Relaxed point defects in CdTeAsIn (Pmn21)

Each is one defect in a periodic cell, named by the atoms that it adds and removes. Nearby atoms may have rearranged, and its site needn't be the most stable one. Unless it was free, the lattice is the bulk crystal's, which may come from another functional.

One Cd vacancy (As16Cd15In16Te16), relaxed in r2SCAN:
63
Lattice="0 0 -12.6704 8.8521 9.0308 6.3352 0 -18.0616 0" pbc="T T T"
Cd 0 -7.725 -12.609
In 0 -12.707 -12.471
In 0 -3.504 -12.5
As 2.204 -12.496 -10.972
As 2.203 -3.421 -10.979
Te 1.956 1.211 -11.012
Te 2.215 -7.854 -10.838
Cd 2.211 -1.191 -9.539
Cd 2.228 -10.367 -9.442
In 2.211 -14.587 -9.326
In 2.226 -5.434 -9.266
As 0 -14.633 -7.821
As 0 -5.583 -7.809
As 4.444 -5.597 -7.807
As 4.417 3.424 -7.815
Te 0 -10.214 -7.68
Te 4.439 -10.211 -7.672
Te 0 -1.181 -7.71
Te 4.404 -1.18 -7.703
Cd 0 -16.759 -6.268
Cd 0 -7.718 -6.273
Cd 4.412 1.299 -6.273
Cd 4.551 -7.715 -6.225
In 0 -12.631 -6.105
In 4.427 -12.622 -6.099
In 0 -3.562 -6.1
In 4.43 -3.58 -6.099
Te 6.896 -7.82 -4.677
As 2.207 -12.496 -4.63
As 6.648 -3.465 -4.637
As 2.209 -3.426 -4.626
As 6.649 5.609 -4.644
Te 2.247 -7.856 -4.53
Te 2.213 1.163 -4.486
Te 6.637 1.177 -4.502
Cd 6.641 -10.222 -3.203
Cd 2.211 -10.352 -3.111
Cd 6.624 -1.337 -3.107
In 6.641 -5.556 -2.991
Cd 2.095 -1.329 -3.02
In 2.125 -14.493 -2.872
In 2.216 -5.46 -2.937
In 6.626 3.597 -2.93
As 0 -5.589 -1.471
As 4.436 -5.606 -1.48
As 4.408 3.433 -1.472
Te 4.448 -10.21 -1.368
As 0 -14.843 -1.336
Te 0 -10.235 -1.335
Te 4.413 -1.18 -1.337
Te 0 -1.012 -1.181
Cd 4.44 -7.732 0.063
Cd 4.301 1.315 0.11
In 4.422 -12.611 0.236
In 4.425 -3.591 0.236
As 6.645 -3.465 1.705
As 6.643 5.605 1.709
Te 6.639 -7.868 1.849
Te 6.605 1.174 1.805
Cd 6.641 -1.321 3.224
Cd 6.757 -10.36 3.315
In 6.636 3.571 3.398
In 6.727 -5.463 3.463
